Relaxed structures: P-3m1 La2O3(0001) on P63/mmc InGaO3(10-10)

6 cells of La2O3(0001) on 2 of InGaO3(10-10), with [1-100] along [1-210]; the film is strained by +2.2% and −2.3% in the plane and +0.3% along its normal. The learned potential PET-MAD placed the film on the substrate, for up to three pairs of terminations. DFT then relaxed up to 6 Å on each side of the interface, with the rest of the substrate held and the rest of the film rigid, and the same atoms of each slab alone.

The interface (28 Ga, 28 In, 36 La and 138 O atoms), relaxed in r2SCAN+rVV10:
230
Lattice="6.643 0 0 0 12.0271 0 0 0 51.2" pbc="T T F"
O 1.665 1.183 6.875
O 4.986 1.183 6.875
O 1.665 4.82 6.867
O 4.987 4.82 6.867
Ga 1.663 3.003 7.218
Ga 4.985 3.003 7.218
In 0.003 0.187 7.913
In 3.324 0.187 7.913
In 0.003 5.812 7.911
In 3.325 5.812 7.911
O -0.001 9.025 8.005
O 3.321 9.025 8.005
O 0.002 3.008 8.104
O 3.324 3.008 8.104
O 1.663 6.902 8.736
O 4.984 6.902 8.736
O 1.664 11.135 8.744
O 4.985 11.135 8.744
Ga 1.66 9.018 8.759
Ga 4.982 9.018 8.759
O 0.002 1.067 9.915
O 3.323 1.067 9.915
O 0.001 4.945 9.914
O 3.323 4.945 9.914
Ga 0 3.006 9.993
Ga 3.322 3.006 9.993
O 1.66 9.018 10.73
O 4.981 9.018 10.73
O 1.661 3.007 10.848
O 4.983 3.007 10.848
In 1.662 6.059 10.784
In 4.983 6.059 10.784
In 1.662 11.98 10.785
In 4.983 11.98 10.785
O 0.001 7.069 11.745
O 3.322 7.069 11.745
Ga 0 9.019 11.712
Ga 3.321 9.019 11.712
O 0.001 10.968 11.747
O 3.322 10.968 11.747
O 1.661 1.052 12.713
O 4.982 1.052 12.713
Ga 1.661 3.007 12.713
Ga 4.982 3.007 12.713
O 1.661 4.962 12.713
O 4.982 4.962 12.713
In 0 0 13.672
In 3.322 0 13.672
O 0 3.007 13.672
O 3.322 3.007 13.672
In 0 6.014 13.672
In 3.322 6.014 13.672
O 0 9.02 13.672
O 3.322 9.02 13.672
O 1.661 7.065 14.631
O 4.982 7.065 14.631
Ga 1.661 9.02 14.631
Ga 4.982 9.02 14.631
O 1.661 10.976 14.631
O 4.982 10.976 14.631
O 0 1.052 15.589
O 3.322 1.052 15.589
Ga 0 3.007 15.589
Ga 3.322 3.007 15.589
O 0 4.962 15.589
O 3.322 4.962 15.589
In 1.661 0 16.548
In 4.982 0 16.548
O 1.661 3.007 16.548
O 4.982 3.007 16.548
In 1.661 6.014 16.548
In 4.982 6.014 16.548
O 1.661 9.02 16.548
O 4.982 9.02 16.548
O 0 7.065 17.507
O 3.322 7.065 17.507
Ga 0 9.02 17.507
Ga 3.322 9.02 17.507
O 0 10.976 17.507
O 3.322 10.976 17.507
O 1.661 1.052 18.466
O 4.982 1.052 18.466
Ga 1.661 3.007 18.466
Ga 4.982 3.007 18.466
O 1.661 4.962 18.466
O 4.982 4.962 18.466
In 0 0 19.425
In 3.322 0 19.425
O 0 3.007 19.425
O 3.322 3.007 19.425
In 0 6.014 19.425
In 3.322 6.014 19.425
O 0 9.02 19.425
O 3.322 9.02 19.425
O 1.661 7.065 20.384
O 4.982 7.065 20.384
Ga 1.661 9.02 20.384
Ga 4.982 9.02 20.384
O 1.661 10.976 20.384
O 4.982 10.976 20.384
O 0.014 1.081 21.322
O 3.319 1.076 21.323
Ga 3.336 3.012 21.35
Ga 6.634 3.025 21.362
O 3.34 4.963 21.36
O 6.633 4.961 21.36
In 1.644 0.011 22.276
In 5.01 0.075 22.275
O 1.671 3.04 22.314
In 1.667 5.988 22.319
In 4.986 6.022 22.337
O 1.614 9.025 22.279
O 4.974 8.971 22.275
O 4.978 2.948 22.364
O 3.354 10.961 23.038
Ga 3.288 8.98 23.15
O 0.023 7.066 23.246
Ga 6.601 9.073 23.22
O 3.311 7.046 23.283
O 6.628 11.042 23.276
O 1.733 0.996 24.198
Ga 1.7 2.931 24.214
O 4.931 1.005 24.322
Ga 4.961 3.008 24.322
O 1.669 4.937 24.317
O 4.99 4.929 24.271
O 3.209 9.3 25.004
In 3.38 11.721 25
O 6.465 9.114 25.09
O 0.035 2.923 25.185
In 0.068 6.123 25.194
In 0.007 0.201 25.317
In 3.321 5.935 25.257
O 3.283 2.898 25.389
O 4.997 7.034 25.961
O 1.734 7.352 25.969
Ga 4.755 8.904 25.994
Ga 1.459 9.249 26.009
O 1.717 11.162 26.129
O 4.938 10.948 26.312
O 0.11 1.14 27.312
La 1.422 3.493 27.301
O 3.191 5.111 27.267
O 0.338 5.492 27.324
O 4.059 8.538 27.771
O 0.88 9.422 27.844
La 4.717 2.162 27.874
La 1.835 7.318 28.35
La 5.02 6.082 28.357
La 1.819 11.856 28.459
La 5.287 10.278 28.624
O 4.132 0.269 28.935
O 2.246 2.244 29.085
O 5.546 3.719 29.28
O 6.524 7.44 29.886
O 3.203 6.174 30.11
O 0.173 11.658 30.112
O 3.333 9.906 30.306
La 1.009 1.854 31.373
La 4.307 3.98 31.408
La 1.08 5.962 31.532
La 4.385 7.921 31.48
La 1.205 9.929 31.521
La 4.454 11.83 31.483
O 5.423 1.945 32.018
O 2.06 3.854 32.049
O 2.196 0.001 32.126
O 5.449 5.824 32.159
O 2.126 7.876 32.226
O 5.551 9.883 32.16
O 1.099 1.893 33.933
O 4.42 3.897 33.933
O 1.099 5.902 33.933
O 4.42 7.906 33.933
O 1.099 9.911 33.933
O 4.42 11.915 33.933
La 5.477 1.893 34.592
La 2.156 3.897 34.592
La 5.477 5.902 34.592
La 2.156 7.906 34.592
La 5.477 9.911 34.592
La 2.156 11.915 34.592
O 3.297 1.891 36.091
O 6.618 3.896 36.091
O 3.297 5.9 36.091
O 6.618 7.905 36.091
O 3.297 9.909 36.091
O 6.618 11.914 36.091
La 1.118 1.893 37.591
La 4.439 3.898 37.591
La 1.118 5.902 37.591
La 4.439 7.907 37.591
La 1.118 9.911 37.591
La 4.439 11.916 37.591
O 5.495 1.892 38.252
O 2.174 3.897 38.252
O 5.495 5.901 38.252
O 2.174 7.906 38.252
O 5.495 9.91 38.252
O 2.174 11.915 38.252
O 1.131 1.893 40.015
O 4.453 3.898 40.015
O 1.131 5.902 40.015
O 4.453 7.907 40.015
O 1.131 9.911 40.015
O 4.453 11.916 40.015
La 5.507 1.892 40.689
La 2.185 3.896 40.689
La 5.507 5.901 40.689
La 2.185 7.906 40.689
La 5.507 9.91 40.689
La 2.185 11.915 40.689
O 3.365 1.896 42.191
O 0.044 3.901 42.191
O 3.365 5.905 42.191
O 0.044 7.91 42.191
O 3.365 9.915 42.191
O 0.044 11.919 42.191
La 1.274 1.892 43.737
La 4.595 3.897 43.737
La 1.274 5.901 43.737
La 4.595 7.906 43.737
La 1.274 9.91 43.737
La 4.595 11.915 43.737
O 5.652 1.891 44.365
O 2.33 3.896 44.365
O 5.652 5.9 44.365
O 2.33 7.905 44.365
O 5.652 9.909 44.365
O 2.33 11.914 44.365

The strained slab of P-3m1 La2O3(0001) alone (36 La and 54 O atoms), relaxed in r2SCAN+rVV10:
90
Lattice="6.643 0 0 0 12.0271 0 0 0 30.24" pbc="T T F"
O 0.971 1.896 6.893
O 4.293 3.901 6.893
O 0.971 5.905 6.893
O 4.293 7.91 6.893
O 0.971 9.914 6.893
O 4.293 11.919 6.893
La 5.355 1.896 7.502
La 2.034 3.9 7.502
La 5.355 5.905 7.502
La 2.034 7.909 7.502
La 5.355 9.914 7.502
La 2.034 11.918 7.502
O 3.244 1.896 9.02
O 6.566 3.901 9.02
O 3.244 5.905 9.02
O 6.566 7.91 9.02
O 3.244 9.914 9.02
O 6.566 11.919 9.02
La 1.093 1.896 10.513
La 4.415 3.901 10.513
La 1.093 5.905 10.513
La 4.415 7.91 10.513
La 1.093 9.914 10.513
La 4.415 11.919 10.513
O 5.476 1.896 11.173
O 2.154 3.9 11.173
O 5.476 5.905 11.173
O 2.154 7.91 11.173
O 5.476 9.914 11.173
O 2.154 11.918 11.173
O 1.114 1.896 12.96
O 4.436 3.9 12.96
O 1.114 5.905 12.96
O 4.436 7.91 12.96
O 1.114 9.914 12.96
O 4.436 11.918 12.96
La 5.493 1.896 13.619
La 2.171 3.901 13.619
La 5.493 5.905 13.619
La 2.171 7.91 13.619
La 5.493 9.914 13.619
La 2.171 11.919 13.619
O 3.312 1.895 15.118
O 6.634 3.899 15.118
O 3.312 5.904 15.118
O 6.634 7.908 15.118
O 3.312 9.913 15.118
O 6.634 11.917 15.118
La 1.133 1.897 16.618
La 4.455 3.901 16.618
La 1.133 5.906 16.618
La 4.455 7.91 16.618
La 1.133 9.915 16.618
La 4.455 11.919 16.618
O 5.511 1.895 17.278
O 2.189 3.9 17.278
O 5.511 5.905 17.278
O 2.189 7.909 17.278
O 5.511 9.914 17.278
O 2.189 11.918 17.278
O 1.147 1.897 19.042
O 4.468 3.901 19.042
O 1.147 5.906 19.042
O 4.468 7.91 19.042
O 1.147 9.915 19.042
O 4.468 11.919 19.042
La 5.522 1.895 19.716
La 2.201 3.9 19.716
La 5.522 5.904 19.716
La 2.201 7.909 19.716
La 5.522 9.913 19.716
La 2.201 11.918 19.716
O 3.381 1.9 21.218
O 0.059 3.904 21.218
O 3.381 5.909 21.218
O 0.059 7.913 21.218
O 3.381 9.918 21.218
O 0.059 11.922 21.218
La 1.289 1.896 22.764
La 4.611 3.9 22.764
La 1.289 5.905 22.764
La 4.611 7.909 22.764
La 1.289 9.914 22.764
La 4.611 11.918 22.764
O 5.667 1.895 23.392
O 2.346 3.899 23.392
O 5.667 5.904 23.392
O 2.346 7.908 23.392
O 5.667 9.913 23.392
O 2.346 11.917 23.392
